Relaxed point defects in ScZrRe3Al (P63mc)

Each is one defect in a periodic cell, named by the atoms that it adds and removes. Nearby atoms may have rearranged, and its site needn't be the most stable one. Unless it was free, the lattice is the bulk crystal's, which may come from another functional.

One Sc vacancy (Al8Re24Sc7Zr8), relaxed in PBEsol:
47
Lattice="-2.5996 4.5026 -8.5972 -2.5996 4.5026 8.5972 10.3983 0 0" pbc="T T T"
Al 2.599 4.502 -8.581
Re -1.276 5.269 -6.443
Re 1.275 5.268 -6.44
Re 3.925 5.268 -6.437
Re 6.476 5.269 -6.44
Zr 0.001 3.003 -4.886
Zr 5.2 3 -4.86
Al -2.599 4.504 -4.292
Al 2.6 4.503 -4.285
Sc -0.004 6 -3.731
Sc 5.204 6.006 -3.73
Re 0.002 1.537 -2.174
Re -1.267 3.735 -2.174
Re 1.269 3.734 -2.17
Re 5.198 1.534 -2.131
Re 3.924 3.739 -2.134
Re 6.474 3.74 -2.14
Re -2.6 6.034 -2.147
Re 2.601 6.031 -2.134
Zr 2.543 1.533 -0.553
Zr 0 5.939 -0.553
Zr 5.199 6.004 -0.568
Zr 7.858 1.535 -0.547
Al 0 0.027 0.011
Al -2.576 4.489 0.011
Al 2.573 4.487 0.019
Sc 5.198 2.994 0.569
Sc -2.593 7.508 0.553
Sc 2.592 7.507 0.569
Re 2.598 2.976 2.164
Re 7.801 2.974 2.157
Re -1.274 5.265 2.154
Re 1.277 5.265 2.164
Re 3.926 5.268 2.158
Re 6.469 5.27 2.15
Re 0.001 7.475 2.157
Re 5.199 7.47 2.15
Zr 0.002 3.003 3.631
Zr 5.198 3.003 3.737
Al -2.598 4.503 4.305
Al 2.599 4.502 4.324
Sc -0.005 6.002 4.866
Sc 5.205 6.007 4.873
Re -1.274 3.736 6.45
Re 1.27 3.735 6.458
Re 3.928 3.735 6.467
Re 6.476 3.736 6.457

One Zr vacancy (Al8Re24Sc8Zr7), relaxed in PBEsol:
47
Lattice="-2.5996 4.5026 -8.5972 -2.5996 4.5026 8.5972 10.3983 0 0" pbc="T T T"
Al 2.604 4.505 -8.578
Al 7.794 4.504 -8.575
Re -1.274 5.273 -6.447
Re 1.274 5.269 -6.437
Re 3.924 5.267 -6.44
Re 6.473 5.274 -6.45
Zr 0.004 3.004 -4.859
Zr 5.194 3.002 -4.87
Al -2.598 4.529 -4.283
Al 2.597 4.501 -4.285
Sc -0.074 6.046 -3.754
Sc 5.276 6.048 -3.758
Re 5.199 1.53 -2.15
Re 3.928 3.736 -2.154
Re 2.6 6.036 -2.154
Re 0.002 1.532 -2.139
Re -1.272 3.738 -2.139
Re 1.27 3.735 -2.147
Re 6.474 3.74 -2.146
Re -2.597 6.042 -2.092
Zr 2.595 1.502 -0.577
Zr 7.805 1.504 -0.58
Zr -0.002 5.999 -0.577
Zr 5.2 6.004 -0.578
Al 2.6 4.503 0.001
Al 7.798 4.498 0.023
Sc 5.196 3.001 0.556
Sc -2.598 7.505 0.583
Sc 2.597 7.502 0.556
Sc 0.002 3.003 0.682
Re 2.597 2.973 2.141
Re 7.804 2.969 2.148
Re -1.269 5.265 2.15
Re 1.273 5.265 2.141
Re 3.928 5.27 2.16
Re 6.467 5.271 2.167
Re 0.001 7.474 2.16
Re 5.199 7.467 2.167
Zr 5.197 2.997 3.727
Al -2.576 4.491 4.314
Al 2.572 4.487 4.308
Sc -0.001 5.918 4.843
Sc 5.2 6.004 4.864
Re 3.925 3.737 6.447
Re -1.266 3.735 6.506
Re 1.268 3.734 6.502
Re 6.476 3.736 6.451

One Re vacancy (Al8Re23Sc8Zr8), relaxed in PBEsol:
47
Lattice="-2.5996 4.5026 -8.5972 -2.5996 4.5026 8.5972 10.3983 0 0" pbc="T T T"
Al -2.587 4.509 -8.574
Al 2.576 4.515 -8.529
Re 3.907 5.243 -6.429
Re -1.191 5.292 -6.437
Re 6.483 5.264 -6.433
Zr 5.192 3.007 -4.867
Zr -0.02 2.965 -4.847
Al -2.581 4.502 -4.289
Al 2.548 4.531 -4.336
Sc -0.017 6.012 -3.714
Sc 5.198 5.999 -3.734
Re 1.273 3.744 -2.151
Re 3.922 3.742 -2.155
Re 2.591 6.032 -2.155
Re 0.003 1.534 -2.139
Re 5.19 1.532 -2.117
Re -1.278 3.735 -2.132
Re 6.469 3.736 -2.139
Re -2.596 6.036 -2.141
Zr 2.571 1.52 -0.588
Zr 7.792 1.502 -0.565
Zr -0.001 6.007 -0.565
Zr 5.195 6.005 -0.576
Al -2.597 4.503 0.02
Al 2.6 4.491 0.02
Sc 0.013 2.996 0.586
Sc 5.214 3.031 0.558
Sc -2.619 7.478 0.555
Sc 2.597 7.506 0.568
Re 2.62 2.891 2.163
Re 7.794 2.959 2.159
Re -1.266 5.278 2.16
Re 1.282 5.262 2.165
Re 3.925 5.25 2.16
Re 6.472 5.268 2.157
Re 0.011 7.503 2.17
Re 5.213 7.483 2.157
Zr 0.015 2.992 3.722
Zr 5.22 3.036 3.75
Al -2.598 4.502 4.311
Al 2.604 4.49 4.318
Sc 0.005 6.006 4.865
Sc 5.192 6.008 4.871
Re -1.278 3.737 6.45
Re 1.273 3.743 6.477
Re 3.924 3.743 6.473
Re 6.469 3.736 6.455

One Al vacancy (Al7Re24Sc8Zr8), relaxed in PBEsol:
47
Lattice="-2.5996 4.5026 -8.5972 -2.5996 4.5026 8.5972 10.3983 0 0" pbc="T T T"
Al 2.599 4.505 -8.584
Re -1.302 5.252 -6.474
Re 6.5 5.253 -6.478
Re 1.264 5.268 -6.442
Re 3.937 5.27 -6.445
Zr -0.007 3.002 -4.877
Zr 5.206 3.006 -4.874
Al 2.603 4.498 -4.284
Al 7.795 4.501 -4.303
Sc -0.006 6 -3.738
Sc 5.206 6.01 -3.728
Re 0.001 1.499 -2.101
Re 5.198 1.528 -2.142
Re -1.269 3.73 -2.142
Re 1.266 3.728 -2.137
Re 3.923 3.738 -2.142
Re 6.478 3.74 -2.148
Re -2.603 6.041 -2.142
Re 2.603 6.043 -2.139
Zr 2.596 1.499 -0.567
Zr 7.802 1.495 -0.571
Zr 0.003 6.005 -0.568
Zr 5.196 6.009 -0.571
Al 2.602 4.501 0.014
Al 7.797 4.501 0.013
Sc 0.002 2.993 0.566
Sc 5.197 3.001 0.564
Sc -2.606 7.51 0.566
Sc 2.605 7.508 0.564
Re 5.2 7.505 2.119
Re 2.595 2.963 2.155
Re 7.804 2.965 2.157
Re -1.279 5.265 2.162
Re 1.275 5.267 2.156
Re 3.933 5.278 2.152
Re 6.469 5.276 2.157
Re 0 7.476 2.156
Zr -0.004 2.995 3.72
Zr 5.203 3.004 3.731
Al -2.597 4.504 4.332
Al 2.597 4.508 4.313
Sc -0.007 5.999 4.872
Sc 5.208 6.006 4.869
Re 1.262 3.735 6.46
Re 3.935 3.736 6.458
Re -1.301 3.754 6.496
Re 6.502 3.754 6.494
